Relaxed crystal structures

TaMo4C (P4/mmm), relaxed in r2SCAN:
{"group": "P4/mmm", "cell": {"a": 3.173, "c": 17.241}, "sites": [["Ta", "2g", 0, 0, 0.2028], ["Mo", "1a", 0, 0, 0], ["Mo", "1d", 0.5, 0.5, 0.5], ["Mo", "2g", 0, 0, 0.4082], ["Mo", "2h", 0.5, 0.5, 0.086], ["Mo", "2h", 0.5, 0.5, 0.3225], ["C", "2h", 0.5, 0.5, 0.2045]]}

TaMo4C (P4/nmm), relaxed in r2SCAN:
{"group": "P4/nmm", "origin": 2, "cell": {"a": 3.156, "c": 17.168}, "sites": [["C", "2c", 0.25, 0.25, 0.0611], ["Ta", "2c", 0.25, 0.25, 0.9353], ["Mo", "2c", 0.25, 0.25, 0.1847], ["Mo", "2c", 0.25, 0.25, 0.7312], ["Mo", "2c", 0.25, 0.25, 0.364], ["Mo", "2c", 0.25, 0.25, 0.5476]]}

TaMoC (P4/nmm), no spin, relaxed in r2SCAN:
{"group": "P4/nmm", "origin": 2, "cell": {"a": 3.168, "c": 7.684}, "sites": [["C", "2c", 0.25, 0.25, 0.1373], ["Ta", "2c", 0.25, 0.25, 0.8564], ["Mo", "2c", 0.25, 0.25, 0.413]]}

TaMo4C (P4/nmm), relaxed in r2SCAN:
{"group": "P4/nmm", "origin": 2, "cell": {"a": 3.157, "c": 102.9}, "sites": [["C", "2c", 0.25, 0.25, 0.8027], ["C", "2c", 0.25, 0.25, 0.8775], ["C", "2c", 0.25, 0.25, 0.9523], ["C", "2c", 0.25, 0.25, 0.0271], ["C", "2c", 0.25, 0.25, 0.102], ["C", "2c", 0.25, 0.25, 0.1769], ["Ta", "2c", 0.25, 0.25, 0.8236], ["Ta", "2c", 0.25, 0.25, 0.8985], ["Ta", "2c", 0.25, 0.25, 0.9733], ["Ta", "2c", 0.25, 0.25, 0.0482], ["Ta", "2c", 0.25, 0.25, 0.123], ["Ta", "2c", 0.25, 0.25, 0.198], ["Mo", "2c", 0.25, 0.25, 0.782], ["Mo", "2c", 0.25, 0.25, 0.8568], ["Mo", "2c", 0.25, 0.25, 0.9317], ["Mo", "2c", 0.25, 0.25, 0.0065], ["Mo", "2c", 0.25, 0.25, 0.0814], ["Mo", "2c", 0.25, 0.25, 0.1562], ["Mo", "2c", 0.25, 0.25, 0.2321], ["Mo", "2c", 0.25, 0.25, 0.7521], ["Mo", "2c", 0.25, 0.25, 0.2628], ["Mo", "2c", 0.25, 0.25, 0.7216], ["Mo", "2c", 0.25, 0.25, 0.2934], ["Mo", "2c", 0.25, 0.25, 0.6911], ["Mo", "2c", 0.25, 0.25, 0.324], ["Mo", "2c", 0.25, 0.25, 0.6606], ["Mo", "2c", 0.25, 0.25, 0.3546], ["Mo", "2c", 0.25, 0.25, 0.63], ["Mo", "2c", 0.25, 0.25, 0.3852], ["Mo", "2c", 0.25, 0.25, 0.5994], ["Mo", "2c", 0.25, 0.25, 0.4159], ["Mo", "2c", 0.25, 0.25, 0.5688], ["Mo", "2c", 0.25, 0.25, 0.4465], ["Mo", "2c", 0.25, 0.25, 0.5382], ["Mo", "2c", 0.25, 0.25, 0.4771], ["Mo", "2c", 0.25, 0.25, 0.5077]]}

TaMo4C (I4/mmm), relaxed in r2SCAN:
{"group": "I4/mmm", "cell": {"a": 3.15, "c": 51.472}, "sites": [["Ta", "2a", 0, 0, 0], ["C", "2b", 0, 0, 0.5], ["C", "4e", 0, 0, 0.0421], ["Ta", "4e", 0, 0, 0.4555], ["Mo", "4e", 0, 0, 0.0833], ["Mo", "4e", 0, 0, 0.3884], ["Mo", "4e", 0, 0, 0.1433], ["Mo", "4e", 0, 0, 0.327], ["Mo", "4e", 0, 0, 0.2045], ["Mo", "4e", 0, 0, 0.2657]]}

TaMo4C (P4/nmm), relaxed in r2SCAN:
{"group": "P4/nmm", "origin": 2, "cell": {"a": 3.155, "c": 34.224}, "sites": [["Ta", "2c", 0.25, 0.25, 0.0338], ["C", "2c", 0.25, 0.25, 0.9673], ["C", "2c", 0.25, 0.25, 0.096], ["Ta", "2c", 0.25, 0.25, 0.9019], ["Mo", "2c", 0.25, 0.25, 0.157], ["Mo", "2c", 0.25, 0.25, 0.7999], ["Mo", "2c", 0.25, 0.25, 0.2475], ["Mo", "2c", 0.25, 0.25, 0.7078], ["Mo", "2c", 0.25, 0.25, 0.3395], ["Mo", "2c", 0.25, 0.25, 0.6155], ["Mo", "2c", 0.25, 0.25, 0.4315], ["Mo", "2c", 0.25, 0.25, 0.5235]]}

Ta3Mo2C3 (I4/mmm), no spin, relaxed in r2SCAN:
{"group": "I4/mmm", "cell": {"a": 3.153, "c": 19.91}, "sites": [["Ta", "2a", 0, 0, 0], ["C", "2b", 0, 0, 0.5], ["C", "4e", 0, 0, 0.1091], ["Ta", "4e", 0, 0, 0.3853], ["Mo", "4e", 0, 0, 0.2156]]}

TaMo4C (P213), relaxed in r2SCAN:
{"group": "P2_13", "cell": {"a": 7.004}, "sites": [["Mo", "12b", 0.1268, 0.2008, 0.4528], ["Ta", "4a", 0.0639, 0.0639, 0.0639], ["Mo", "4a", 0.6891, 0.6891, 0.6891], ["C", "4a", 0.3755, 0.3755, 0.3755]]}

TaMo4C (P4mm), relaxed in r2SCAN:
{"group": "P4mm", "cell": {"a": 4.461, "c": 34.238}, "sites": [["Ta", "1a", 0, 0, 0.0338], ["C", "1a", 0, 0, 0.9675], ["C", "1a", 0, 0, 0.0957], ["Mo", "1a", 0, 0, 0.9035], ["Mo", "1a", 0, 0, 0.1566], ["Mo", "1a", 0, 0, 0.7997], ["Mo", "1a", 0, 0, 0.2472], ["Mo", "1a", 0, 0, 0.7081], ["Mo", "1a", 0, 0, 0.3392], ["Mo", "1a", 0, 0, 0.6156], ["Mo", "1a", 0, 0, 0.4312], ["Ta", "1a", 0, 0, 0.5233], ["Ta", "1b", 0.5, 0.5, 0.0335], ["C", "1b", 0.5, 0.5, 0.9672], ["C", "1b", 0.5, 0.5, 0.0958], ["Ta", "1b", 0.5, 0.5, 0.9022], ["Mo", "1b", 0.5, 0.5, 0.1567], ["Mo", "1b", 0.5, 0.5, 0.8007], ["Mo", "1b", 0.5, 0.5, 0.2472], ["Mo", "1b", 0.5, 0.5, 0.7083], ["Mo", "1b", 0.5, 0.5, 0.3391], ["Mo", "1b", 0.5, 0.5, 0.6162], ["Mo", "1b", 0.5, 0.5, 0.4309], ["Mo", "1b", 0.5, 0.5, 0.5235], ["Ta", "2c", 0.5, 0, 0.9663], ["C", "2c", 0.5, 0, 0.0325], ["C", "2c", 0.5, 0, 0.904], ["Ta", "2c", 0.5, 0, 0.0977], ["Mo", "2c", 0.5, 0, 0.8445], ["Mo", "2c", 0.5, 0, 0.1998], ["Mo", "2c", 0.5, 0, 0.7536], ["Mo", "2c", 0.5, 0, 0.2919], ["Mo", "2c", 0.5, 0, 0.6618], ["Mo", "2c", 0.5, 0, 0.3842], ["Mo", "2c", 0.5, 0, 0.5701], ["Mo", "2c", 0.5, 0, 0.4761]]}

Ta3Mo4C3 (I4/mmm), no spin, relaxed in r2SCAN:
{"group": "I4/mmm", "cell": {"a": 3.148, "c": 26.284}, "sites": [["Ta", "2a", 0, 0, 0], ["C", "2b", 0, 0, 0.5], ["C", "4e", 0, 0, 0.0824], ["Ta", "4e", 0, 0, 0.4129], ["Mo", "4e", 0, 0, 0.1634], ["Mo", "4e", 0, 0, 0.2816]]}

TaMo4C (P4/nmm), relaxed in r2SCAN:
{"group": "P4/nmm", "origin": 2, "cell": {"a": 3.15, "c": 51.445}, "sites": [["Ta", "2c", 0.25, 0.25, 0.0524], ["Ta", "2c", 0.25, 0.25, 0.1414], ["Ta", "2c", 0.25, 0.25, 0.9033], ["Mo", "2c", 0.25, 0.25, 0.2084], ["Mo", "2c", 0.25, 0.25, 0.2699], ["Mo", "2c", 0.25, 0.25, 0.3313], ["Mo", "2c", 0.25, 0.25, 0.3926], ["Mo", "2c", 0.25, 0.25, 0.4539], ["Mo", "2c", 0.25, 0.25, 0.5152], ["Mo", "2c", 0.25, 0.25, 0.5765], ["Mo", "2c", 0.25, 0.25, 0.6376], ["Mo", "2c", 0.25, 0.25, 0.6988], ["Mo", "2c", 0.25, 0.25, 0.76], ["Mo", "2c", 0.25, 0.25, 0.8199], ["Mo", "2c", 0.25, 0.25, 0.9867], ["C", "2c", 0.25, 0.25, 0.0968], ["C", "2c", 0.25, 0.25, 0.8612], ["C", "2c", 0.25, 0.25, 0.9455]]}
